Relaxed point defects in Ga4SiO8 (C2/m)

Each is one defect in a periodic cell, named by the atoms that it adds and removes. Nearby atoms may have rearranged, and its site needn't be the most stable one. Unless it was free, the lattice is the bulk crystal's, which may come from another functional.

One interstitial P atom (Ga24O48PSi6, charge -3), loosely relaxed in r2SCAN:
79
Lattice="-6.1473 7.3555 0.0017 5.4975 2.9422 -7.5138 -6.7971 0 -7.5104" pbc="T T T"
Si -1.402 3.1 -14.985
O -2.391 4.488 -14.431
O -6.732 7.477 -13.456
O -0.701 3.023 -13.374
Ga -3.37 4.464 -12.864
Ga -3.337 7.429 -12.793
O -4.415 8.895 -12.832
O -4.392 5.954 -12.617
Ga -0.106 4.44 -12.29
Ga -6.303 8.896 -12.256
Ga -6.288 5.972 -12.248
O -2.009 7.306 -11.516
O -2.156 4.44 -11.432
O -8.27 8.83 -11.449
O 0.047 2.97 -10.93
O -6.052 4.439 -10.883
O -6.101 7.401 -10.898
O -3.687 8.856 -10.174
Ga -1.845 2.926 -10.084
Ga -1.866 5.923 -10.095
Ga -8.092 7.298 -10.106
O -9.994 7.238 -9.714
O -3.775 2.947 -9.61
Ga 1.509 3.022 -9.591
O -3.776 5.977 -9.601
Ga -4.79 1.419 -9.534
Ga -4.788 4.471 -9.519
Ga -4.817 7.554 -9.467
O -1.387 4.424 -8.987
O -7.777 5.779 -8.97
O -1.563 7.47 -8.959
O -7.802 8.72 -8.922
O -5.456 9.099 -8.472
O 0.77 7.063 -8.396
O -5.845 1.539 -8.017
O -5.868 4.316 -8.018
O -5.867 6.936 -8.012
P 1.567 4.406 -7.827
Si -0.549 7.679 -7.562
Si -6.721 8.504 -7.555
Si -6.865 2.937 -7.486
Si -0.633 4.42 -7.414
Si -6.904 5.731 -7.447
O -1.442 2.913 -7.018
O -1.497 5.905 -7.04
O -1.768 8.943 -6.952
O -7.935 4.356 -6.909
O -7.853 7.253 -6.865
O 0.214 1.372 -6.012
O -6.093 2.935 -5.929
O -6.051 5.752 -5.915
O -3.769 1.517 -5.665
O -0.06 4.465 -5.74
Ga -2.584 2.901 -5.502
O -3.636 4.392 -5.481
Ga -2.541 5.852 -5.484
Ga -2.664 8.828 -5.36
O -3.647 7.294 -5.33
Ga -8.846 7.442 -5.251
O 2.441 2.946 -5.128
Ga 0.548 2.899 -4.836
Ga -5.551 4.354 -4.775
Ga -5.543 7.261 -4.848
O -1.28 2.899 -4.149
O -7.368 7.292 -4.127
O -1.382 5.955 -4.034
O 0.794 1.444 -3.458
O -5.395 2.916 -3.437
O -5.359 5.828 -3.419
O -3.05 1.377 -3.176
Ga -1.199 1.461 -2.772
O -3.046 4.323 -2.699
Ga -1.177 4.375 -2.714
Ga -7.304 5.921 -2.694
Ga -3.984 2.814 -2.094
Ga -4.143 5.643 -1.943
O -0.886 2.906 -1.53
O -7.089 7.448 -1.505
O -5.207 6.289 -0.475

One interstitial P atom (Ga24O48PSi6, charge -1), loosely relaxed in r2SCAN:
79
Lattice="-6.1473 7.3555 0.0017 5.4975 2.9422 -7.5138 -6.7971 0 -7.5104" pbc="T T T"
O -2.487 4.416 -14.528
O -0.671 2.961 -13.493
Ga -3.381 7.339 -12.97
Ga -3.348 4.404 -12.904
O -4.433 5.86 -12.866
O -4.403 8.835 -12.841
Ga -6.318 5.907 -12.376
Ga -6.281 8.86 -12.359
O -2.147 7.345 -11.564
O -2.082 4.418 -11.523
O -8.206 8.846 -11.505
O -6.115 4.398 -11.09
O -6.03 7.318 -11.071
O 0.096 2.974 -11.026
Ga -1.924 5.913 -10.185
Ga -7.988 7.341 -10.243
Ga -1.917 8.839 -10.243
Ga -1.698 2.989 -10.125
O -9.92 7.476 -9.859
O -3.82 5.745 -9.803
O -3.833 8.775 -9.76
Ga -4.789 4.131 -9.689
Ga -4.806 1.69 -9.578
Ga 1.382 2.981 -9.627
Ga -4.854 7.252 -9.623
O -1.169 4.582 -9.062
O -7.575 5.849 -9.13
O -1.42 7.414 -9.106
O -6.953 8.667 -9.122
P -3.008 2.582 -8.273
O -5.945 1.436 -8.086
O -5.906 4.293 -8.129
O 0.573 6.173 -8.077
O 0.747 3.473 -8.026
O -5.668 7.012 -7.971
Si -0.272 4.753 -7.671
Si -6.919 2.884 -7.577
Si 5.383 2.989 -7.564
Si -6.812 5.658 -7.564
Si -0.673 7.51 -7.55
Si -6.77 8.343 -7.491
O -3.413 3.797 -7.385
O -1.749 2.241 -7.109
O -1.611 6.053 -7.086
O -7.947 4.339 -7.042
O -7.855 7.098 -7.033
O -1.767 8.876 -7.02
O -5.901 8.725 -6.12
O -6.144 2.925 -6.006
O -0.097 4.448 -6.026
O -6.085 5.769 -5.97
O 0.081 7.439 -5.998
Ga -2.781 3.002 -5.612
Ga -2.635 5.852 -5.566
Ga -8.865 7.367 -5.478
O -3.786 1.471 -5.395
Ga -2.67 8.815 -5.401
O -3.692 7.319 -5.335
O 2.404 2.924 -5.234
O -3.684 4.472 -4.98
Ga -5.658 1.484 -4.882
Ga 0.47 2.918 -4.934
Ga -5.577 7.285 -4.858
Ga -5.633 4.376 -4.84
O -1.432 2.924 -4.242
O -1.413 5.926 -4.117
O -7.578 7.337 -4.143
O 0.698 1.436 -3.55
O -5.443 2.966 -3.521
O -5.465 5.902 -3.473
Ga -1.208 1.468 -2.808
Ga -1.214 4.409 -2.798
O -3.115 1.522 -2.549
O -3.085 4.522 -2.255
Ga -4.087 3.021 -2.235
Ga -4.157 5.992 -2.136
O -0.891 2.916 -1.635
O -7.069 7.368 -1.588
O -5.169 6.003 -0.57

One interstitial P atom (Ga24O48PSi6, charge +1), loosely relaxed in r2SCAN:
79
Lattice="-6.1473 7.3555 0.0017 5.4975 2.9422 -7.5138 -6.7971 0 -7.5104" pbc="T T T"
O -2.362 4.423 -14.528
O -0.594 2.948 -13.473
Ga -3.343 4.421 -12.974
Ga -3.308 7.38 -12.94
O -4.373 8.843 -12.824
O -4.355 5.919 -12.725
Ga -0.124 4.404 -12.364
Ga -6.261 8.85 -12.343
Ga -6.222 5.967 -12.153
O -2.072 4.407 -11.612
O -2.029 7.361 -11.572
O -8.222 8.795 -11.549
O 0.073 2.941 -10.99
O -6.029 4.405 -10.907
O -6.035 7.415 -10.915
Ga -1.876 2.879 -10.281
Ga -1.873 5.916 -10.303
Ga -8.005 7.346 -10.136
O -3.663 8.787 -9.884
O -3.741 2.923 -9.746
Ga 1.391 2.875 -9.656
O -3.722 5.883 -9.736
O -9.889 7.358 -9.746
Ga -4.792 1.467 -9.575
Ga -4.732 7.369 -9.555
Ga -4.758 4.408 -9.548
O -1.566 4.405 -9.203
O -7.559 2.917 -9.059
O -7.548 5.851 -9.051
O -1.305 7.331 -9.056
O -7.576 8.806 -9.014
O 0.656 2.384 -8.073
O -5.75 1.479 -8.012
O -5.75 4.366 -8.001
O -5.708 7.174 -8.011
O 0.735 6.312 -7.944
Si -1.237 4.419 -7.638
Si -6.64 8.613 -7.577
Si -6.801 0.061 -7.517
Si -6.808 2.925 -7.508
Si -6.801 5.796 -7.505
Si -0.569 7.529 -7.517
P 0.892 4.638 -7.375
O -1.807 3.054 -6.98
O -7.864 4.378 -7.004
O -1.781 5.86 -7.007
O -7.818 7.283 -7.021
O -1.703 8.853 -7.03
O -6.062 2.931 -5.96
O -0.009 1.462 -5.936
O -6.076 5.847 -5.946
O 0.004 7.37 -5.907
O 0.292 4.51 -5.821
Ga -8.779 7.353 -5.454
Ga -2.657 8.818 -5.454
Ga -2.679 2.927 -5.365
Ga -2.661 5.899 -5.354
O -3.714 1.453 -5.302
O 2.433 2.925 -5.269
O -3.708 4.418 -5.254
O -3.728 7.358 -5.302
Ga -5.602 4.4 -4.845
Ga -5.628 7.336 -4.839
Ga 0.57 2.897 -4.748
O -1.355 2.957 -4.056
O -1.359 5.894 -4.029
O -7.538 7.351 -4.046
O 0.762 1.447 -3.465
O -5.413 2.926 -3.474
O -5.388 5.881 -3.47
Ga -1.191 1.452 -2.691
Ga -1.154 4.398 -2.667
Ga -7.283 5.879 -2.684
O -3.118 1.458 -2.379
O -3.059 4.455 -2.366
Ga -4.083 2.986 -2.192
Ga -4.131 5.893 -2.082
O -6.889 7.364 -1.551
O -5.07 5.984 -0.496

One interstitial P atom (Ga24O48PSi6, charge +3), loosely relaxed in r2SCAN:
79
Lattice="-6.1473 7.3555 0.0017 5.4975 2.9422 -7.5138 -6.7971 0 -7.5104" pbc="T T T"
O -2.301 4.454 -14.495
O -0.605 2.947 -13.454
Ga -3.312 4.42 -12.942
Ga -3.289 7.36 -12.913
O -4.371 5.904 -12.71
O -4.376 8.805 -12.745
Ga -0.151 4.425 -12.361
Ga -6.257 8.834 -12.347
Ga -6.249 5.945 -12.235
O -2.072 4.41 -11.543
O -2.058 7.363 -11.493
O -8.192 8.8 -11.502
O 0.077 2.941 -10.997
O -6.029 4.415 -11.008
O -6.042 7.39 -10.946
Ga -1.835 2.931 -10.216
Ga -1.864 5.893 -10.207
Ga -7.957 7.357 -10.146
Ga 1.451 2.915 -9.792
O -3.701 2.932 -9.711
O -3.72 5.882 -9.675
O -9.84 7.358 -9.707
O -3.686 8.785 -9.682
Ga -4.754 1.467 -9.581
Ga -4.766 4.4 -9.597
Ga -4.783 7.345 -9.539
O -7.514 2.936 -9.07
O -1.406 4.412 -9.083
O -7.52 5.863 -9.051
O -1.23 7.312 -8.985
O -7.371 8.864 -8.991
O 0.73 3.196 -8.071
O 0.713 5.633 -8.059
O -5.716 1.494 -8.014
O -5.736 4.383 -8.02
O -5.76 7.234 -7.967
Si -6.763 0.141 -7.509
Si -6.788 2.942 -7.504
Si -1.078 4.416 -7.486
Si -6.779 5.739 -7.508
Si -0.732 7.684 -7.443
Si -6.875 8.497 -7.445
P 1.483 4.413 -7.308
O -1.752 2.988 -6.971
O -7.86 4.375 -6.999
O -1.766 5.824 -6.952
O -7.944 7.284 -6.981
O -1.804 8.885 -6.955
O 0.25 4.413 -6.137
O 0.07 1.478 -6.015
O -6.056 2.959 -5.956
O 0.068 7.34 -6.01
O -6.113 5.854 -5.935
Ga -2.705 2.923 -5.379
Ga -8.839 7.337 -5.368
O -3.739 1.455 -5.267
Ga -2.703 5.878 -5.346
O -3.74 7.35 -5.262
Ga -2.693 8.824 -5.337
O 2.412 2.945 -5.193
O -3.731 4.4 -5.191
Ga -5.621 4.409 -4.813
Ga -5.623 7.322 -4.822
Ga 0.534 2.888 -4.742
O -1.351 2.976 -4.085
O -1.351 5.874 -4.056
O -7.529 7.347 -4.035
O 0.769 1.436 -3.466
O -5.448 2.931 -3.478
O -5.391 5.88 -3.432
Ga -1.139 1.462 -2.682
Ga -1.186 4.41 -2.662
Ga -7.284 5.879 -2.652
O -3.036 1.483 -2.407
Ga -4.088 2.961 -2.271
O -3.073 4.443 -2.222
Ga -4.131 5.907 -2.041
O -6.896 7.371 -1.516
O -5.111 5.999 -0.461

One interstitial P atom (Ga24O48PSi6, charge +5), loosely relaxed in r2SCAN:
79
Lattice="-6.1473 7.3555 0.0017 5.4975 2.9422 -7.5138 -6.7971 0 -7.5104" pbc="T T T"
O -0.541 2.946 -13.443
Ga -3.264 4.456 -13.142
O -4.38 5.899 -13.019
O -4.355 8.772 -12.909
Ga -6.23 5.913 -12.481
Ga -6.241 8.803 -12.412
Ga -0.092 4.396 -12.266
O -2.128 4.411 -11.649
O -2.092 7.388 -11.632
O -8.256 8.822 -11.633
O -5.732 4.184 -11.121
O -6.078 7.325 -11.07
O 0.055 2.9 -10.923
O -0.021 5.852 -10.883
Ga -1.825 2.939 -10.426
Ga -1.914 5.953 -10.322
Ga -7.96 7.314 -10.324
P -5.496 2.96 -10.237
Ga -1.901 8.882 -10.187
O -3.738 5.933 -9.704
O -9.792 7.328 -9.747
O -3.796 8.851 -9.723
Ga -4.851 7.348 -9.625
Ga 1.289 2.941 -9.491
O -4.111 2.956 -9.539
Ga 1.22 5.884 -9.494
O 2.348 4.437 -9.447
O -6.761 2.947 -9.229
O -1.759 4.335 -9.091
O -7.443 5.788 -9.107
O -1.417 7.414 -9.093
O -7.872 8.892 -9.091
Ga -3.595 1.138 -8.325
Ga -3.572 4.72 -8.34
O -5.968 7.398 -8.075
O 0.146 2.949 -8.023
O 0.095 5.86 -8.007
O -5.396 1.386 -7.872
O -5.363 4.51 -7.868
Si -6.588 5.692 -7.645
Si -0.582 7.587 -7.642
Si -6.668 0.051 -7.534
Si -0.877 1.495 -7.528
Si -0.893 4.401 -7.518
Si -6.481 2.867 -7.424
O -7.646 4.217 -7.183
O -7.641 1.564 -7.138
O -2.258 5.464 -7.083
O -8.391 7.78 -7.087
O -1.646 8.935 -7.119
O -1.955 2.944 -6.953
O -0.114 1.444 -5.982
O -0.121 4.444 -5.972
O -6.34 5.952 -6.003
O -0.127 7.332 -6.031
O -5.878 2.943 -5.885
O 2.495 2.967 -5.733
Ga -8.741 4.402 -5.631
Ga -2.647 8.806 -5.573
O -3.773 7.372 -5.402
Ga 0.699 2.948 -5.299
Ga -2.744 5.872 -5.346
Ga -8.863 7.351 -5.342
Ga -2.708 2.945 -5.23
O -3.771 4.413 -5.012
O -3.706 1.462 -4.934
Ga -5.651 7.343 -4.91
Ga -5.67 4.44 -4.765
O -1.38 5.817 -4.061
O -7.545 7.412 -4.011
O -1.474 2.935 -3.79
O 1.081 1.752 -3.636
O -5.438 5.961 -3.544
Ga -1.412 4.452 -2.661
Ga -1.398 1.424 -2.631
Ga -4.169 5.975 -2.194
O -3.19 4.405 -2.073
O -6.714 7.457 -1.621
O -4.997 5.935 -0.541

One interstitial P atom (Ga24O48PSi6, charge -2, atomic moments summing to 0.7 μB), loosely relaxed in r2SCAN:
79
Lattice="-6.1473 7.3555 0.0017 5.4975 2.9422 -7.5138 -6.7971 0 -7.5104" pbc="T T T"
Si -1.393 3.066 -14.996
O -2.392 4.475 -14.443
O -0.692 3 -13.396
Ga -3.369 4.449 -12.875
O -4.412 8.87 -12.851
Ga -3.337 7.399 -12.835
O -4.406 5.935 -12.664
Ga -0.12 4.434 -12.326
Ga -6.301 8.877 -12.277
Ga -6.296 5.967 -12.233
O -2.151 4.434 -11.451
O -2.017 7.31 -11.54
O -8.272 8.835 -11.456
O 0.045 2.974 -10.961
O -6.042 4.431 -10.898
O -6.08 7.415 -10.899
O -3.685 8.86 -10.163
Ga -1.859 2.933 -10.105
Ga -1.879 5.919 -10.122
Ga -8.08 7.316 -10.103
Ga 1.481 3.023 -9.692
O -9.971 7.239 -9.668
O -3.769 2.937 -9.617
O -3.775 5.977 -9.629
Ga -4.785 1.414 -9.53
Ga -4.777 4.465 -9.53
Ga -4.792 7.557 -9.472
O -1.402 4.428 -8.993
O -7.695 5.801 -8.993
O -1.528 7.449 -8.992
O -7.699 8.75 -8.957
O -5.378 9.254 -8.367
O 0.766 6.92 -8.314
O -5.835 1.513 -8.013
O -5.832 4.333 -8.015
O -5.818 7.025 -8.007
P 1.47 4.402 -7.766
Si -6.852 2.938 -7.492
Si -6.856 5.756 -7.47
Si -0.583 7.613 -7.545
Si -6.696 8.564 -7.547
Si -0.737 4.425 -7.391
O -1.503 2.914 -7.017
O -1.562 5.925 -7.039
O -1.774 8.915 -6.964
O -7.91 4.369 -6.933
O -7.834 7.265 -6.928
O 0.172 1.397 -5.983
O -6.082 2.937 -5.943
O -6.042 5.782 -5.927
O 0.037 7.45 -5.928
O -0.138 4.475 -5.725
O -3.747 1.487 -5.588
Ga -2.591 2.895 -5.462
O -3.639 4.388 -5.433
Ga -2.565 5.862 -5.444
Ga -8.814 7.386 -5.355
Ga -2.67 8.829 -5.368
O -3.666 7.306 -5.307
O 2.424 2.943 -5.156
Ga 0.537 2.92 -4.82
Ga -5.564 4.368 -4.792
Ga -5.556 7.28 -4.836
O -1.292 2.906 -4.115
O -7.406 7.303 -4.131
O -1.391 5.96 -4.008
O -5.406 2.912 -3.462
O 0.792 1.44 -3.45
O -5.36 5.826 -3.413
O -3.034 1.43 -3.053
Ga -1.16 1.461 -2.757
Ga -1.167 4.383 -2.7
Ga -7.296 5.913 -2.707
O -3.043 4.335 -2.624
Ga -4.019 2.815 -2.147
Ga -4.143 5.648 -1.928
O -0.859 2.911 -1.526
O -7.073 7.427 -1.51
O -5.205 6.207 -0.477

One interstitial P atom (Ga24O48PSi6, atomic moments summing to 0.6 μB), loosely relaxed in r2SCAN:
79
Lattice="-6.1473 7.3555 0.0017 5.4975 2.9422 -7.5138 -6.7971 0 -7.5104" pbc="T T T"
O -2.449 4.414 -14.535
O -0.654 2.957 -13.495
Ga -3.373 7.322 -12.975
Ga -3.337 4.398 -12.921
O -4.43 5.848 -12.865
O -4.393 8.818 -12.856
Ga -6.32 5.904 -12.378
Ga -6.253 8.845 -12.387
O -2.14 7.331 -11.566
O -2.093 4.375 -11.504
O -8.216 8.87 -11.484
O -6.132 4.406 -11.098
O -6.04 7.329 -11.067
O 0.148 2.964 -11.042
Ga -1.594 2.952 -10.187
Ga -1.933 5.895 -10.19
Ga -8.003 7.338 -10.246
Ga -1.902 8.835 -10.24
O -3.831 5.715 -9.808
O -9.922 7.532 -9.789
O -3.816 8.768 -9.758
Ga -4.852 1.735 -9.679
Ga -4.845 4.136 -9.695
Ga 1.432 2.985 -9.624
Ga -4.835 7.243 -9.642
O -7.586 5.859 -9.126
O -1.431 7.396 -9.11
O -7.027 8.71 -9.118
O -1.256 4.512 -9.04
P -2.948 2.633 -8.192
O -5.882 1.453 -8.096
O -5.906 4.313 -8.126
O 0.54 6.147 -8.096
O 0.714 3.453 -8.05
O -5.686 7.046 -8.002
Si -0.291 4.736 -7.672
Si -6.899 2.892 -7.577
Si -6.824 5.67 -7.564
Si -0.687 7.5 -7.556
Si -6.765 8.355 -7.496
O -3.485 3.789 -7.376
O -1.762 2.278 -7.073
O -1.628 6.029 -7.091
O -7.94 4.34 -7.045
O -7.857 7.124 -7.036
O -1.761 8.873 -7.022
O -5.904 8.736 -6.13
O -6.136 2.928 -6.001
O -0.105 4.437 -6.03
O -6.082 5.778 -5.979
O 0.07 7.423 -6.003
Ga -2.641 5.854 -5.559
Ga -2.782 2.99 -5.51
Ga -8.858 7.348 -5.47
O -3.777 1.459 -5.408
Ga -2.667 8.821 -5.412
O -3.688 7.326 -5.313
O 2.405 2.927 -5.237
O -3.694 4.472 -4.972
Ga -5.643 1.481 -4.895
Ga 0.473 2.924 -4.949
Ga -5.58 7.283 -4.871
Ga -5.648 4.38 -4.828
O -1.422 2.926 -4.215
O -1.426 5.933 -4.11
O -7.579 7.332 -4.137
O 0.68 1.434 -3.585
O -5.454 2.942 -3.509
O -5.456 5.905 -3.469
Ga -1.203 1.467 -2.8
Ga -1.223 4.414 -2.784
O -3.103 1.539 -2.543
Ga -4.087 3.034 -2.233
O -3.09 4.537 -2.248
Ga -4.148 6.02 -2.124
O -0.865 2.917 -1.636
O -7.041 7.372 -1.589
O -5.168 5.991 -0.567
Si -0.084 0.046 -0.056

One interstitial P atom (Ga24O48PSi6, charge +2, atomic moments summing to 0.6 μB), loosely relaxed in r2SCAN:
79
Lattice="-6.1473 7.3555 0.0017 5.4975 2.9422 -7.5138 -6.7971 0 -7.5104" pbc="T T T"
O -2.337 4.412 -14.493
O -0.587 2.936 -13.463
Ga -3.274 4.424 -12.894
Ga -3.305 7.366 -12.913
O -4.375 8.819 -12.77
O -4.34 5.9 -12.551
Ga -0.14 4.401 -12.357
Ga -6.257 8.843 -12.325
Ga -6.267 5.956 -12.201
O -8.211 8.801 -11.568
O -2.053 4.404 -11.52
O -2.073 7.362 -11.501
O 0.076 2.928 -10.966
O -6.037 4.39 -11.043
O -6.056 7.396 -10.932
Ga -1.839 2.897 -10.227
Ga -1.865 5.891 -10.188
Ga -8.023 7.339 -10.186
Ga -1.838 8.828 -10.166
O -3.735 2.958 -9.776
O -9.902 7.351 -9.802
O -3.727 5.884 -9.659
O -3.725 8.849 -9.666
Ga -4.763 1.479 -9.572
Ga 1.326 2.951 -9.565
Ga -4.795 4.416 -9.594
Ga -4.765 7.369 -9.561
O -7.563 2.918 -9.071
O -1.34 4.404 -9.094
O -7.538 5.856 -9.085
O -1.294 7.32 -9.027
O -7.655 8.786 -9.028
O 0.234 2.791 -8.05
O 0.73 6.106 -8.087
O -5.739 1.483 -8.016
O -5.778 4.386 -8.036
O -5.775 7.312 -8.024
Si -6.78 0.053 -7.509
Si -6.809 2.933 -7.515
Si -1.005 4.187 -7.51
Si -6.836 5.828 -7.517
Si -0.593 7.516 -7.503
Si -6.809 8.667 -7.536
P 1.587 4.93 -7.298
O -7.893 4.386 -7.004
O -1.666 5.712 -7.009
O -7.879 7.297 -7.005
O -1.689 8.817 -7.005
O -1.863 2.919 -6.932
O 0.315 4.476 -6.257
O 0.027 1.456 -5.96
O -6.094 2.942 -5.959
O -6.095 5.862 -5.973
O 0.101 7.331 -5.965
Ga -2.671 5.862 -5.453
Ga -8.81 7.342 -5.411
Ga -2.669 8.811 -5.444
O -3.75 1.434 -5.264
Ga -2.747 2.92 -5.328
O 2.426 2.948 -5.344
O -3.722 7.336 -5.346
O -3.749 4.417 -5.23
Ga 0.573 2.86 -4.788
Ga -5.652 4.418 -4.848
Ga -5.618 7.323 -4.842
O -1.351 2.965 -4.089
O -1.36 5.867 -4.096
O -7.542 7.345 -4.034
O 0.774 1.446 -3.471
O -5.455 2.94 -3.514
O -5.422 5.875 -3.473
Ga -1.163 1.444 -2.697
Ga -1.173 4.395 -2.693
O -3.103 1.466 -2.416
Ga -4.078 2.99 -2.351
O -3.06 4.465 -2.362
Ga -4.153 5.898 -2.106
O -6.883 7.358 -1.532
O -5.059 5.945 -0.495

One interstitial P atom (Ga24O48PSi6, charge +4, atomic moments summing to 0.7 μB), loosely relaxed in r2SCAN:
79
Lattice="-6.1473 7.3555 0.0017 5.4975 2.9422 -7.5138 -6.7971 0 -7.5104" pbc="T T T"
O -0.553 2.948 -13.445
Ga -3.274 4.457 -13.138
O -4.387 5.901 -13.017
O -4.365 8.776 -12.913
Ga -6.234 5.916 -12.474
Ga -6.247 8.805 -12.408
Ga -0.098 4.395 -12.267
O -2.134 4.411 -11.645
O -2.097 7.385 -11.626
O -8.261 8.823 -11.63
O -5.727 4.183 -11.125
O -6.079 7.326 -11.065
O 0.054 2.901 -10.931
O -0.023 5.855 -10.886
Ga -1.829 2.94 -10.421
Ga -1.92 5.949 -10.314
Ga -7.963 7.319 -10.312
P -5.495 2.958 -10.24
Ga -1.901 8.88 -10.186
O -3.738 5.917 -9.693
O -9.793 7.349 -9.728
O -3.793 8.842 -9.724
Ga -4.849 7.335 -9.62
Ga 1.295 2.939 -9.502
O -4.106 2.951 -9.55
O 2.353 4.44 -9.453
Ga 1.224 5.888 -9.499
O -6.769 2.95 -9.24
O -1.735 4.337 -9.091
O -7.449 5.793 -9.103
O -1.421 7.409 -9.088
O -7.842 8.893 -9.094
Ga -3.601 1.172 -8.304
Ga -3.569 4.704 -8.318
O -5.958 7.386 -8.066
O 0.169 2.951 -8.02
O 0.108 5.868 -8.005
O -5.432 1.39 -7.882
O -5.386 4.497 -7.877
Si -6.595 5.689 -7.642
Si -0.585 7.583 -7.639
Si -6.679 0.052 -7.537
Si -0.86 1.493 -7.531
Si -0.874 4.404 -7.52
Si -6.497 2.868 -7.428
O -7.663 4.216 -7.186
O -7.661 1.564 -7.142
O -2.233 5.473 -7.077
O -8.367 7.776 -7.085
O -1.653 8.934 -7.121
O -1.926 2.947 -6.955
O -0.101 1.438 -5.986
O -0.107 4.449 -5.976
O -6.342 5.94 -5.998
O -0.128 7.337 -6.028
O -5.893 2.94 -5.886
O 2.49 2.964 -5.736
Ga -8.748 4.403 -5.628
Ga -2.65 8.802 -5.573
O -3.779 7.369 -5.406
Ga 0.691 2.947 -5.297
Ga -2.737 5.874 -5.344
Ga -8.857 7.348 -5.347
Ga -2.707 2.945 -5.246
O -3.774 4.413 -5.027
O -3.709 1.461 -4.944
Ga -5.653 7.338 -4.909
Ga -5.673 4.438 -4.761
O -1.375 5.823 -4.056
O -7.541 7.41 -4.013
O -1.463 2.938 -3.815
O 1.079 1.749 -3.635
O -5.437 5.959 -3.537
Ga -1.41 4.449 -2.664
Ga -1.393 1.43 -2.639
Ga -4.162 5.988 -2.188
O -3.188 4.413 -2.076
O -6.722 7.453 -1.621
O -5.002 5.934 -0.539
